Relaxed point defects in Ag2MgSnS4 (I-4)

Each is one defect in a periodic cell, named by the atoms that it adds and removes. Nearby atoms may have rearranged, and its site needn't be the most stable one. Unless it was free, the lattice is the bulk crystal's, which may come from another functional.

S in place of one Ag atom (Ag11Mg6S25Sn6, charge +1), relaxed in r2SCAN+rVV10:
48
Lattice="2.907 -8.721 -5.5732 2.907 8.721 -5.5732 8.721 -2.907 5.5732" pbc="T T T"
Ag 5.819 -2.818 -8.573
Mg 8.643 -0.105 -8.41
Ag 5.62 2.985 -8.23
S 4.397 -4.345 -7.068
S 7.213 -1.398 -6.996
S 4.344 1.257 -6.991
S 3.204 -8.06 -5.952
Sn 5.878 -5.668 -5.752
Ag 8.727 -2.938 -5.625
Sn 5.807 -0.04 -5.584
Ag 8.822 2.869 -5.507
Sn 5.915 5.671 -5.52
Sn 11.442 0.084 -5.398
S 4.261 -7.109 -4.424
S 12.91 -4.358 -4.276
S 7.165 -4.412 -4.18
S 4.474 -1.478 -4.189
S 7.177 1.386 -4.213
S 4.48 4.297 -4.174
S 10.181 -1.472 -4.12
Ag 8.732 -5.838 -2.796
Mg 11.581 -3.008 -2.8
Mg 5.806 -2.94 -2.786
Ag 2.936 -0.045 -2.792
Mg 5.852 2.847 -2.798
Ag 8.646 0.005 -2.693
Mg 11.636 2.957 -2.633
S 7.236 -7.431 -1.46
S 4.414 -4.388 -1.394
S 10.1 -4.3 -1.367
S 7.249 -1.614 -1.357
S 4.349 1.531 -1.393
S 10.14 1.531 -1.359
S 7.299 4.235 -1.427
S 1.641 -1.628 -1.294
S 10.242 -9.842 -1.233
Ag 11.622 -5.821 0.001
Sn 8.696 -2.94 0.035
Ag 5.757 -0.078 0.03
Ag 11.635 -0.05 -0.017
Sn 8.68 2.876 0.016
S 10.005 -7.214 1.421
S 10.09 -1.526 1.398
S 7.313 1.411 1.37
S 7.368 -4.329 1.499
S 4.293 -1.56 1.478
Mg 8.815 0.062 2.688
Ag 5.956 -2.816 2.989

S in place of one Mg atom (Ag12Mg5S25Sn6, charge +2), relaxed in r2SCAN+rVV10:
48
Lattice="2.907 -8.721 -5.5732 2.907 8.721 -5.5732 8.721 -2.907 5.5732" pbc="T T T"
Ag 5.751 0.002 -11.024
Ag 5.989 -3.069 -8.362
S 4.449 -4.517 -7.002
S 4.283 1.408 -7.04
S 7.244 -1.346 -6.937
Sn 5.596 -0.084 -5.726
Sn 5.823 -5.905 -5.582
Ag 8.709 -2.855 -5.48
S 7.028 1.611 -4.408
S 4.607 4.183 -4.387
S 7.191 -4.441 -4.231
S 4.374 -1.417 -4.183
S 10.21 -1.327 -4.165
S 4.429 -7.242 -4.134
S 13.057 -4.461 -4.049
S 5.832 2.865 -3.294
Mg 5.855 -2.901 -2.918
Mg 11.568 -2.911 -2.863
Mg 5.796 -8.727 -2.81
Ag 2.877 -5.778 -2.802
Ag 8.715 -5.831 -2.779
Ag 8.656 0.124 -2.751
Ag 2.786 0.045 -2.696
Ag 8.773 5.706 -2.644
S 4.417 -4.264 -1.484
S 7.259 -1.537 -1.459
S 10.172 -10.074 -1.351
S 7.27 -7.382 -1.415
S 10.153 -4.265 -1.421
S 10.129 1.635 -1.408
S 1.426 -1.577 -1.3
S 4.322 1.349 -1.286
S 7.298 4.376 -1.216
Ag 11.66 -5.866 -0.085
Ag 5.951 -5.759 -0.054
Sn 8.71 -2.894 -0.075
Sn 3.083 -2.834 -0.122
Sn 8.73 -8.695 -0.009
Ag 11.452 0 -0.048
Ag 5.831 -0.069 0.094
Sn 8.727 2.942 0.077
S 10.076 -7.251 1.365
S 7.377 -4.288 1.385
S 10.039 -1.504 1.381
S 7.376 1.459 1.412
S 4.304 -1.549 1.48
Mg 8.734 -5.782 2.752
Mg 8.719 -0.016 2.795

S in place of one Mg atom (Ag12Mg5S25Sn6, charge -2), relaxed in r2SCAN+rVV10:
48
Lattice="2.907 -8.721 -5.5732 2.907 8.721 -5.5732 8.721 -2.907 5.5732" pbc="T T T"
Ag 5.604 -2.902 -8.35
Mg 8.628 -0.051 -8.3
Ag 5.756 2.953 -8.237
S 7.032 -1.314 -6.977
S 4.229 1.337 -7.038
S 4.264 -4.465 -6.863
Ag 8.658 -2.945 -5.833
Sn 5.782 -5.837 -5.541
Ag 2.886 -2.838 -5.465
Sn 5.732 0.156 -5.489
Ag 2.987 2.971 -5.5
Sn 5.704 5.742 -5.451
Ag 2.982 8.683 -5.529
S 8.002 1.053 -4.463
S 10.261 -1.523 -4.325
S 12.892 -4.361 -4.248
S 7.071 -4.28 -4.179
S 4.41 -7.22 -4.08
S 4.426 -1.374 -4.101
S 6.143 2.054 -4.048
S 4.359 4.456 -4.009
Ag 8.756 -5.652 -2.936
Mg 11.553 -2.939 -2.847
Mg 11.594 2.928 -2.78
Mg 5.746 -2.873 -2.715
Ag 8.571 5.804 -2.625
Ag 8.948 -0.239 -2.521
Ag 3.01 0.109 -2.542
S 7.455 -7.45 -1.598
S 7.12 4.098 -1.559
S 10.217 -10.106 -1.412
S 10.114 -4.225 -1.351
S 1.504 -1.589 -1.409
S 4.379 1.844 -1.437
S 4.333 -4.259 -1.283
S 7.212 -1.518 -1.279
S 10.194 1.61 -1.324
Ag 6.159 -5.736 -0.186
Sn 8.753 -8.763 -0.051
Sn 8.604 2.981 -0.115
Ag 5.551 0.158 -0.006
Sn 8.723 -2.833 0.06
S 7.369 1.48 1.34
S 10.013 -7.297 1.4
S 4.195 -1.469 1.412
S 7.368 -4.245 1.457
S 10.122 -1.459 1.45
Mg 8.722 0.046 2.761

S in place of one Mg atom (Ag12Mg5S25Sn6, charge +1, atomic moments summing to 0.7 μB), relaxed in r2SCAN+rVV10:
48
Lattice="2.907 -8.721 -5.5732 2.907 8.721 -5.5732 8.721 -2.907 5.5732" pbc="T T T"
Ag 5.761 -0.004 -10.999
Ag 6.027 -3.152 -8.4
Mg 8.695 -0.031 -8.368
Ag 5.748 2.977 -8.352
S 4.286 1.366 -7.063
S 4.461 -4.519 -6.959
S 7.248 -1.405 -6.957
Sn 5.639 -0.095 -5.745
Ag 2.966 -2.935 -5.63
Sn 5.82 -5.909 -5.515
Ag 8.709 -2.883 -5.435
S 7.056 1.622 -4.524
S 4.562 4.135 -4.504
S 7.156 -4.42 -4.161
S 4.391 -1.378 -4.168
S 4.408 -7.241 -4.077
S 10.226 -1.324 -4.139
S 13.075 -4.504 -4.038
S 5.773 2.82 -3.418
Mg 5.843 -2.857 -2.879
Mg 11.583 -2.94 -2.885
Ag 8.744 -5.819 -2.785
Ag 8.598 0.142 -2.816
Ag 2.834 0.081 -2.673
Ag 8.783 5.69 -2.616
S 4.39 -4.223 -1.486
S 10.086 1.651 -1.46
S 7.294 -7.412 -1.433
S 10.164 -4.251 -1.407
S 7.264 -1.504 -1.431
S 10.186 -10.076 -1.334
S 1.424 -1.556 -1.318
S 4.331 1.39 -1.205
S 7.285 4.347 -1.205
Ag 11.374 -0.042 -0.157
Ag 6.004 -5.702 -0.145
Sn 8.723 -2.87 -0.065
Sn 3.046 -2.822 -0.099
Sn 8.731 -8.706 0
Sn 8.717 2.949 0.065
Ag 5.832 -0.068 0.158
S 10.066 -7.229 1.355
S 7.383 -4.27 1.375
S 10.054 -1.492 1.399
S 7.409 1.454 1.433
S 4.287 -1.576 1.511
Mg 8.725 -5.767 2.752
Mg 8.741 -0.012 2.827

S in place of one Mg atom (Ag12Mg5S25Sn6, charge -1, atomic moments summing to 0.7 μB), relaxed in r2SCAN+rVV10:
48
Lattice="2.907 -8.721 -5.5732 2.907 8.721 -5.5732 8.721 -2.907 5.5732" pbc="T T T"
Ag 5.88 -2.942 -8.36
Mg 8.607 0.015 -8.301
Ag 5.736 2.918 -8.23
S 4.147 1.379 -6.985
S 4.322 -4.436 -6.941
S 7.119 -1.272 -6.837
Ag 8.659 -3.135 -5.762
Sn 5.751 -5.848 -5.571
Sn 5.47 -0.051 -5.565
Sn 11.601 -0.03 -5.618
Ag 14.484 -2.932 -5.504
Sn 5.713 5.824 -5.452
Ag 2.986 3.116 -5.368
S 10.222 -1.574 -4.356
S 8.292 1.373 -4.383
S 7.035 -4.334 -4.162
S 4.362 -7.216 -4.113
S 12.94 -4.438 -4.144
S 4.203 -1.518 -4.143
S 4.625 4.353 -3.975
S 6.366 1.578 -3.937
Ag 8.76 -5.696 -2.924
Mg 11.556 -2.947 -2.86
Mg 5.729 -2.837 -2.772
Ag 9.135 -0.197 -2.558
Ag 2.946 0.103 -2.576
Ag 8.501 5.838 -2.611
S 7.16 4.04 -1.572
S 7.378 -7.369 -1.531
S 10.165 -10.07 -1.41
S 4.277 -4.185 -1.354
S 10.09 -4.208 -1.376
S 1.445 -1.543 -1.366
S 7.258 -1.458 -1.408
S 4.347 1.786 -1.437
S 10.233 1.638 -1.287
Ag 6.163 -5.467 -0.315
Ag 5.628 0.114 -0.073
Sn 8.62 2.976 -0.061
Ag 11.447 -5.929 -0.02
Sn 8.731 -2.768 0.014
S 7.347 1.465 1.343
S 4.197 -1.395 1.42
S 10.124 -1.411 1.424
S 9.935 -7.334 1.456
S 7.376 -4.13 1.457
Mg 8.661 -5.726 2.783
Mg 8.71 0.05 2.767

S in place of one Sn atom (Ag12Mg6S25Sn5, charge +2), loosely relaxed in r2SCAN+rVV10:
48
Lattice="2.907 -8.721 -5.5732 2.907 8.721 -5.5732 8.721 -2.907 5.5732" pbc="T T T"
Ag 5.888 -2.754 -8.26
Mg 8.688 0.045 -8.295
Ag 5.739 2.767 -8.209
S 4.421 -4.448 -6.974
S 7.112 -1.247 -6.677
S 4.513 1.213 -6.687
Sn 5.79 -5.851 -5.568
S 5.799 -0.005 -5.571
Ag 8.86 -3.019 -5.457
S 4.561 -1.269 -4.41
S 7.023 1.301 -4.418
S 7.143 -4.396 -4.19
S 13.011 -4.406 -4.225
S 4.425 4.458 -4.17
S 4.423 -7.256 -4.144
S 10.327 -1.424 -4.119
Ag 2.983 -0.058 -2.886
Ag 8.602 0.081 -2.913
Ag 8.721 -5.819 -2.794
Mg 11.661 -2.987 -2.784
Mg 5.833 -2.887 -2.816
Mg 5.71 2.885 -2.808
S 1.52 -1.535 -1.477
S 10.107 1.54 -1.5
S 7.282 4.21 -1.479
S 10.203 -10.083 -1.397
S 7.324 -7.4 -1.35
S 10.163 -4.271 -1.377
S 4.314 -4.22 -1.426
S 7.269 -1.513 -1.425
S 4.325 1.502 -1.378
Ag 5.823 -5.796 -0.083
Sn 8.787 -8.754 0.011
Ag 11.601 -5.872 -0.001
Sn 2.909 -2.86 -0.01
Sn 8.695 -2.894 -0.04
Ag 0.059 -0.04 -0.03
Sn 8.708 2.883 -0.035
Ag 5.796 -0.045 0.085
Ag 11.524 0.143 0.08
S 7.345 -4.336 1.352
S 10.089 -1.497 1.359
S 7.377 1.469 1.383
S 10.137 -7.354 1.467
S 4.194 -1.464 1.469
Mg 8.726 -5.802 2.731
Ag 5.839 -2.876 2.789
Mg 8.751 0.005 2.771

Ag in place of one S atom (Ag13Mg6S23Sn6, charge +3), loosely relaxed in r2SCAN+rVV10:
48
Lattice="2.907 -8.721 -5.5732 2.907 8.721 -5.5732 8.721 -2.907 5.5732" pbc="T T T"
Ag 5.746 -2.844 -8.442
Ag 5.37 3.193 -7.886
Mg 9.078 -0.543 -7.757
S 4.32 -4.349 -7.06
S 4.409 1.158 -7.01
S 7.158 -1.556 -6.838
Ag 2.998 2.817 -5.714
Sn 5.746 -5.633 -5.649
Ag 8.804 -3.001 -5.527
Sn 5.793 -0.075 -5.487
Ag 8.816 2.799 -5.476
Sn 5.804 5.669 -5.539
S 12.939 -4.382 -4.204
S 7.096 -4.332 -4.182
S 10.289 -1.412 -4.172
S 7.181 1.389 -4.184
S 4.384 4.337 -4.162
S 4.389 -1.466 -4.129
Ag 2.996 0.228 -2.963
Ag 8.602 -5.771 -2.864
Mg 5.913 2.97 -2.875
Mg 11.531 -2.981 -2.781
Ag 8.753 0.016 -2.765
Mg 5.75 -2.892 -2.725
S 10.047 -4.299 -1.392
S 1.585 -1.572 -1.418
S 7.28 -1.54 -1.435
S 10.198 1.56 -1.393
S 4.39 1.701 -1.417
S 7.337 4.295 -1.431
S 10.226 -9.974 -1.315
S 7.367 -7.39 -1.344
S 4.397 -4.358 -1.303
Ag 11.415 5.554 -0.335
Ag 11.611 -5.747 -0.072
Ag 5.926 0.062 -0.094
Sn 8.682 -2.881 -0.008
Ag 2.724 0.309 -0.035
Sn 8.717 2.869 -0.036
Sn 8.811 -8.664 0.142
S 4.178 -1.39 1.324
S 10.035 -1.405 1.327
S 7.28 -4.247 1.415
S 7.311 1.538 1.391
S 10.14 -7.167 1.454
Mg 8.69 0.046 2.715
Mg 8.641 -5.735 2.758
Ag 5.859 -2.744 2.859

Ag in place of one S atom (Ag13Mg6S23Sn6, charge -1), loosely relaxed in r2SCAN+rVV10:
48
Lattice="2.907 -8.721 -5.5732 2.907 8.721 -5.5732 8.721 -2.907 5.5732" pbc="T T T"
Ag 6.088 -2.9 -8.316
Ag 5.318 2.969 -7.889
S 7.257 -1.035 -7.07
S 4.497 -4.373 -6.986
S 4.16 1.152 -6.744
Ag 8.747 -2.691 -5.821
Sn 5.775 -5.935 -5.527
Ag 2.989 -2.945 -5.519
Ag 2.932 3.075 -5.512
Sn 5.784 -0.073 -5.432
Sn 11.715 0.027 -5.426
S 7.361 -4.334 -4.49
S 4.617 4.513 -4.32
S 7.207 1.432 -4.189
S 12.895 -4.53 -4.073
S 10.298 -1.452 -4.148
S 4.553 -1.593 -4.01
Ag 8.714 -5.745 -2.923
Mg 5.886 3.037 -2.917
Mg 5.865 -3.394 -2.835
Mg 11.485 3.003 -2.781
Mg 11.526 -3.022 -2.736
Ag 8.59 -0.137 -2.719
Ag 2.98 0.047 -2.731
Mg 5.682 -7.958 -2.544
S 4.837 -5.564 -2.288
S 4.495 1.676 -1.559
S 7.392 4.351 -1.486
S 7.104 -1.725 -1.411
S 1.454 -1.575 -1.419
S 10.079 1.543 -1.426
S 10.324 -9.94 -1.259
S 10.087 -4.323 -1.277
S 7.538 -7.215 -1.191
Sn 3.359 -2.949 -0.182
Ag 11.239 5.448 -0.243
Sn 8.665 -2.865 0.026
Ag 5.569 -0.08 0.009
Sn 8.627 2.879 -0.027
Ag 5.765 -5.632 0.056
Ag 2.384 0.184 0.223
S 7.314 1.387 1.324
S 10.059 -1.45 1.398
S 7.219 -4.175 1.469
S 10.082 -7.204 1.56
S 3.961 -1.176 1.675
Mg 8.816 0.127 2.793
Ag 5.793 -2.511 2.866

Ag in place of one S atom (Ag13Mg6S23Sn6, charge -3), relaxed in r2SCAN+rVV10:
48
Lattice="2.907 -8.721 -5.5732 2.907 8.721 -5.5732 8.721 -2.907 5.5732" pbc="T T T"
Ag 6.467 -0.069 -10.416
Ag 6.062 -2.807 -8.794
Mg 8.459 -0.222 -8.348
Ag 4.979 3.185 -7.684
S 4.503 -4.29 -7.339
S 7.234 -1.618 -6.774
S 4.127 1.093 -6.7
Sn 5.643 -5.893 -5.677
Ag 3.063 -3.039 -5.703
Ag 9.096 -2.926 -5.498
Sn 5.807 -0.176 -5.508
Ag 2.946 3.188 -5.436
S 7.36 -4.422 -4.458
S 4.805 4.572 -4.54
S 12.911 -4.32 -4.323
S 7.156 1.37 -4.231
S 4.443 -1.573 -4.077
S 10.401 -1.379 -4.038
Ag 4.268 -6.749 -3.391
Mg 5.903 -3.231 -2.965
Mg 5.806 3.02 -3.004
Ag 8.444 -5.963 -2.829
Mg 11.579 -3.084 -2.758
Ag 2.793 0.001 -2.831
Ag 8.598 -0.082 -2.727
S 4.55 -4.885 -1.869
S 4.35 1.649 -1.672
S 7.397 4.257 -1.592
S 7.125 -1.677 -1.453
S 10.088 1.557 -1.451
S 10.025 -4.396 -1.398
S 1.22 -1.323 -1.382
S 7.245 -7.585 -1.344
S 10.499 -10.04 -1.097
Sn 3.355 -2.556 -0.504
Sn 8.661 -2.909 -0.066
Ag 5.528 0.075 -0.095
Sn 8.839 -8.721 0.049
Ag 5.902 -5.87 0.015
Sn 8.633 2.889 -0.027
S 9.999 -1.405 1.264
S 7.264 1.401 1.304
S 7.246 -4.247 1.367
S 10.056 -7.127 1.455
S 4.341 -1.384 1.592
Mg 8.613 -5.644 2.821
Mg 8.71 0.07 2.764
Ag 6.023 -2.589 2.991

Ag in place of one S atom (Ag13Mg6S23Sn6, charge +2, atomic moments summing to 0.7 μB), loosely relaxed in r2SCAN+rVV10:
48
Lattice="2.907 -8.721 -5.5732 2.907 8.721 -5.5732 8.721 -2.907 5.5732" pbc="T T T"
Ag 5.775 -2.937 -8.44
Ag 5.39 3.175 -7.957
Mg 9.023 -0.46 -7.891
S 4.37 -4.393 -6.99
S 4.383 1.195 -7.003
S 7.147 -1.493 -6.903
Ag 8.745 -2.965 -5.576
Ag 2.948 -2.841 -5.636
Sn 5.825 5.642 -5.588
Sn 5.643 -5.779 -5.457
Sn 5.8 -0.041 -5.503
Ag 8.844 2.832 -5.509
S 12.957 -4.404 -4.186
S 7.1 -4.308 -4.198
S 10.289 -1.43 -4.193
S 7.206 1.409 -4.209
S 4.429 4.313 -4.189
S 4.4 -1.411 -4.119
Ag 8.623 -5.734 -2.873
Mg 11.546 -2.982 -2.794
Mg 5.789 -2.866 -2.759
Ag 8.745 -0.012 -2.773
Ag 3.025 0.271 -2.843
Mg 5.904 2.929 -2.837
S 7.371 -7.393 -1.387
S 4.415 -4.363 -1.378
S 10.074 -4.283 -1.375
S 1.591 -1.591 -1.442
S 7.274 -1.525 -1.395
S 10.179 1.562 -1.399
S 4.385 1.754 -1.375
S 7.334 4.294 -1.424
S 10.227 -9.983 -1.343
Ag 11.399 5.537 -0.333
Ag 11.667 -0.083 -0.104
Ag 5.874 0.132 -0.131
Sn 8.697 -2.871 0.001
Sn 8.71 2.877 -0.022
Sn 8.792 -8.683 0.102
Ag 2.595 0.255 0.131
S 4.215 -1.441 1.289
S 10.115 -7.172 1.412
S 7.299 -4.248 1.416
S 10.043 -1.425 1.374
S 7.329 1.529 1.404
Mg 8.643 -5.752 2.755
Mg 8.735 0.082 2.756
Ag 5.84 -2.757 2.861

Ag in place of one S atom (Ag13Mg6S23Sn6, charge -2, atomic moments summing to 0.6 μB), relaxed in r2SCAN+rVV10:
48
Lattice="2.907 -8.721 -5.5732 2.907 8.721 -5.5732 8.721 -2.907 5.5732" pbc="T T T"
Ag 5.973 -2.889 -8.623
Mg 8.608 -0.084 -8.305
Ag 4.999 3.187 -7.76
S 4.472 -4.411 -7.195
S 7.212 -1.463 -6.89
S 4.163 1.11 -6.763
Sn 5.714 -5.998 -5.694
Ag 3.022 -3.023 -5.665
Ag 8.926 -2.886 -5.604
Sn 5.796 -0.13 -5.484
Ag 8.808 2.837 -5.452
Ag 2.98 3.122 -5.516
Ag 3.383 -8.504 -5.163
S 7.274 -4.42 -4.484
S 4.72 4.544 -4.418
S 12.989 -4.325 -4.262
S 7.142 1.375 -4.173
S 4.461 -1.582 -4.092
S 10.335 -1.412 -4.105
Ag 4.302 -6.683 -3.497
Ag 8.532 -5.889 -2.9
Mg 5.85 -3.255 -2.913
Ag 2.805 -0.035 -2.854
Mg 5.807 3.013 -2.921
Mg 11.558 -3.063 -2.787
Ag 8.639 -0.079 -2.716
S 4.559 -4.983 -1.812
S 4.388 1.558 -1.626
S 7.155 -1.706 -1.468
S 7.389 4.258 -1.509
S 7.279 -7.464 -1.354
S 10.059 -4.399 -1.401
S 1.272 -1.351 -1.35
S 10.123 1.563 -1.445
S 10.404 -10.065 -1.156
Sn 3.296 -2.688 -0.412
Sn 8.681 -2.922 -0.063
Ag 5.702 0.036 -0.065
Sn 8.783 -8.722 0.032
Sn 8.716 2.914 -0.011
S 10.029 -1.43 1.267
S 7.345 1.444 1.333
S 10.013 -7.148 1.437
S 7.269 -4.232 1.392
S 4.312 -1.332 1.545
Mg 8.632 -5.639 2.829
Mg 8.718 0.013 2.76
Ag 5.927 -2.636 2.938

Ag in place of one Mg atom (Ag13Mg5S24Sn6, charge -1), relaxed in r2SCAN+rVV10:
48
Lattice="2.907 -8.721 -5.5732 2.907 8.721 -5.5732 8.721 -2.907 5.5732" pbc="T T T"
Ag 5.819 -0.014 -11.111
Ag 5.848 -2.932 -8.372
Mg 8.714 -0.025 -8.367
Ag 5.79 2.942 -8.323
S 4.391 -4.477 -6.953
S 7.26 -1.378 -6.973
S 4.39 1.326 -6.964
Sn 5.808 -5.867 -5.568
Ag 2.93 -2.903 -5.564
Sn 5.866 0.01 -5.573
Sn 5.761 5.8 -5.571
Ag 8.715 -2.912 -5.525
S 7.126 -4.389 -4.17
S 4.47 -1.407 -4.192
S 10.322 -1.433 -4.178
S 7.23 1.406 -4.228
S 4.415 4.372 -4.242
S 4.434 -7.245 -4.131
S 12.99 -4.395 -4.149
Ag 8.731 -5.803 -2.813
Mg 5.792 -2.892 -2.8
Mg 11.65 -2.915 -2.783
Ag 2.886 0.014 -2.784
Ag 8.719 -0.03 -2.803
Ag 5.825 2.889 -2.769
Mg 11.6 2.911 -2.795
Ag 8.743 5.818 -2.757
S 10.198 -10.051 -1.394
S 7.31 -7.395 -1.424
S 10.158 -4.251 -1.398
S 4.339 -4.225 -1.391
S 1.448 -1.554 -1.42
S 7.276 -1.561 -1.396
S 10.122 1.576 -1.415
S 4.305 1.497 -1.339
S 7.31 4.322 -1.346
Sn 8.739 -8.722 -0.014
Ag 5.822 -5.823 -0.027
Sn 8.715 -2.904 -0.016
Ag 5.797 -0.013 0.048
Ag 11.612 0.005 -0.044
Sn 8.712 2.952 -0.015
S 10.06 -7.27 1.385
S 7.364 -4.336 1.368
S 4.232 -1.51 1.4
S 10.064 -1.469 1.367
S 7.392 1.477 1.379
Mg 8.745 0.022 2.77

Ag in place of one Sn atom (Ag13Mg6S24Sn5, charge -3), relaxed in r2SCAN+rVV10:
48
Lattice="2.907 -8.721 -5.5732 2.907 8.721 -5.5732 8.721 -2.907 5.5732" pbc="T T T"
Ag 5.772 0.028 -11.032
Ag 5.855 -2.92 -8.362
Mg 8.71 -0.079 -8.403
Ag 5.746 2.946 -8.359
S 7.268 -1.354 -7.129
S 4.372 1.365 -7.09
S 4.357 -4.478 -6.995
Ag 8.557 -2.82 -5.677
Sn 5.822 -5.787 -5.597
Sn 11.544 -0.006 -5.573
Ag 2.997 2.74 -5.627
Sn 5.827 5.757 -5.584
Ag 3.011 -2.874 -5.468
Ag 5.844 0.004 -5.539
Ag 8.696 2.851 -5.421
S 4.496 -7.203 -4.184
S 7.153 -4.374 -4.172
S 10.213 -1.479 -4.234
S 4.49 4.324 -4.203
S 12.925 -4.4 -4.134
S 4.418 -1.457 -4.076
S 7.253 1.438 -4.051
Ag 8.721 -5.792 -2.768
Mg 5.737 -2.886 -2.813
Mg 11.628 -2.82 -2.768
Ag 2.897 -0.057 -2.755
Mg 5.919 2.886 -2.831
Mg 11.637 2.874 -2.764
Ag 8.687 5.793 -2.793
Ag 8.782 0.033 -2.744
S 10.126 -10.065 -1.379
S 7.264 -7.38 -1.443
S 4.377 -4.308 -1.368
S 10.182 -4.26 -1.391
S 7.336 -1.619 -1.413
S 4.33 1.608 -1.437
S 1.415 -1.583 -1.309
S 10.225 1.559 -1.287
S 7.256 4.294 -1.334
Ag 5.853 0.024 -0.128
Sn 8.761 -2.922 0.01
Sn 8.721 2.93 -0.016
S 10.019 -7.251 1.304
S 4.315 -1.469 1.289
S 7.408 -4.345 1.414
S 10.049 -1.464 1.434
S 7.356 1.475 1.367
Mg 8.679 0.003 2.787

Ag in place of one Sn atom (Ag13Mg6S24Sn5, charge -2, atomic moments summing to 0.8 μB), relaxed in r2SCAN+rVV10:
48
Lattice="2.907 -8.721 -5.5732 2.907 8.721 -5.5732 8.721 -2.907 5.5732" pbc="T T T"
Ag 5.78 0.037 -11.039
Ag 5.889 -2.96 -8.386
Ag 5.733 2.945 -8.342
S 7.237 -1.319 -7.149
S 4.414 1.299 -7.067
S 4.359 -4.46 -6.985
Ag 8.559 -2.782 -5.686
Ag 3 2.748 -5.667
Sn 5.822 -5.777 -5.591
Ag 5.866 -0.007 -5.556
Sn 11.566 -0.013 -5.578
Sn 5.826 5.766 -5.581
Ag 2.986 -2.877 -5.463
Ag 8.682 2.874 -5.444
S 4.489 -7.189 -4.178
S 7.155 -4.347 -4.18
S 10.237 -1.475 -4.21
S 4.499 4.297 -4.213
S 12.954 -4.42 -4.146
S 4.401 -1.42 -4.099
S 7.241 1.445 -4.075
Mg 5.821 -8.755 -2.837
Ag 8.703 -5.785 -2.778
Mg 5.737 -2.858 -2.824
Mg 11.631 -2.887 -2.774
Ag 8.763 0.032 -2.769
Mg 5.907 2.873 -2.794
Mg 11.634 2.882 -2.763
Ag 8.701 5.785 -2.791
Ag 2.877 -0.059 -2.74
S 10.136 -10.07 -1.384
S 7.271 -7.371 -1.416
S 4.375 -4.291 -1.381
S 10.17 -4.274 -1.38
S 7.327 -1.603 -1.412
S 4.322 1.594 -1.417
S 1.411 -1.583 -1.303
S 10.206 1.542 -1.312
S 7.255 4.303 -1.324
Ag 5.842 0.01 -0.098
Sn 8.753 -2.914 0.007
Sn 8.713 2.916 -0.004
S 10.03 -7.28 1.346
S 4.301 -1.48 1.321
S 7.408 -4.345 1.407
S 10.065 -1.462 1.418
S 7.35 1.472 1.38
Mg 8.696 0.004 2.788

Mg in place of one S atom (Ag12Mg7S23Sn6, charge +2), loosely relaxed in r2SCAN+rVV10:
48
Lattice="2.907 -8.721 -5.5732 2.907 8.721 -5.5732 8.721 -2.907 5.5732" pbc="T T T"
Ag 5.732 -3.039 -8.451
Ag 5.409 3.15 -7.947
Mg 9.237 -0.722 -7.645
S 7.082 -1.427 -7.044
S 4.339 1.207 -7
S 4.375 -4.423 -6.908
Ag 8.615 -2.917 -5.646
Ag 2.957 -2.809 -5.628
Sn 5.813 -0.032 -5.546
Ag 8.85 2.819 -5.526
Sn 5.818 5.57 -5.54
Sn 5.416 -5.868 -5.222
S 10.276 -1.446 -4.271
S 12.951 -4.401 -4.186
S 7.036 -4.312 -4.23
S 7.202 1.404 -4.214
S 4.415 4.249 -4.164
S 4.417 -1.387 -4.131
Ag 3.085 0.424 -3.081
Ag 8.54 -5.681 -2.826
Mg 11.525 -2.971 -2.823
Mg 5.792 -2.867 -2.783
Ag 8.811 0.009 -2.796
Mg 5.859 2.83 -2.792
S 7.378 -7.432 -1.384
S 4.416 -4.352 -1.378
S 10.076 -4.272 -1.379
S 7.295 -1.527 -1.447
S 10.172 1.627 -1.404
S 7.265 4.301 -1.446
S 10.228 -9.924 -1.347
S 1.646 -1.524 -1.35
S 4.3 1.703 -1.297
Ag 11.292 5.525 -0.389
Ag 6.04 0.18 -0.181
Ag 11.615 -0.071 -0.121
Mg 2.965 0.113 -0.09
Sn 8.691 -2.865 -0.021
Sn 8.674 2.923 -0.02
Sn 8.824 -8.631 0.141
S 4.209 -1.455 1.298
S 7.317 -4.263 1.395
S 9.958 -1.358 1.361
S 7.297 1.602 1.433
S 10.142 -7.131 1.459
Mg 8.682 -5.694 2.785
Mg 8.721 0.175 2.784
Ag 5.952 -2.85 2.969

Mg in place of one S atom (Ag12Mg7S23Sn6, charge +4), loosely relaxed in r2SCAN+rVV10:
48
Lattice="2.907 -8.721 -5.5732 2.907 8.721 -5.5732 8.721 -2.907 5.5732" pbc="T T T"
Ag 5.774 -2.862 -8.434
Ag 5.445 3.193 -7.92
Mg 9.277 -0.736 -7.553
S 4.418 1.188 -7.05
S 4.323 -4.301 -7.048
S 7.156 -1.542 -6.862
Ag 8.703 -3.052 -5.554
Sn 5.791 -0.052 -5.514
Ag 8.816 2.765 -5.496
Sn 5.801 5.588 -5.497
Sn 5.473 -5.697 -5.442
S 10.294 -1.403 -4.288
S 12.933 -4.407 -4.178
S 7.015 -4.302 -4.205
S 4.359 -1.436 -4.167
S 7.185 1.392 -4.185
S 4.371 4.274 -4.132
Ag 3.039 0.346 -3.085
Ag 8.525 -5.733 -2.912
Mg 11.516 -2.95 -2.809
Ag 8.814 0.021 -2.826
Mg 5.853 2.87 -2.795
Mg 5.74 -2.827 -2.735
S 7.289 -1.47 -1.469
S 7.397 -7.39 -1.358
S 10.003 -4.267 -1.438
S 10.21 1.588 -1.411
S 7.301 4.276 -1.43
S 10.252 -9.939 -1.333
S 4.433 -4.351 -1.294
S 1.64 -1.519 -1.34
S 4.268 1.677 -1.314
Ag 11.283 5.501 -0.38
Ag 11.696 -0.105 -0.154
Ag 11.572 -5.701 -0.137
Mg 2.946 0.102 -0.09
Ag 5.982 0.11 -0.094
Sn 8.654 -2.85 -0.034
Sn 8.711 2.865 -0.034
Sn 8.881 -8.605 0.15
S 4.181 -1.414 1.344
S 9.99 -1.367 1.305
S 7.283 -4.263 1.382
S 7.29 1.58 1.421
S 10.2 -7.114 1.474
Mg 8.705 0.108 2.719
Mg 8.68 -5.685 2.771
Ag 5.965 -2.852 2.974
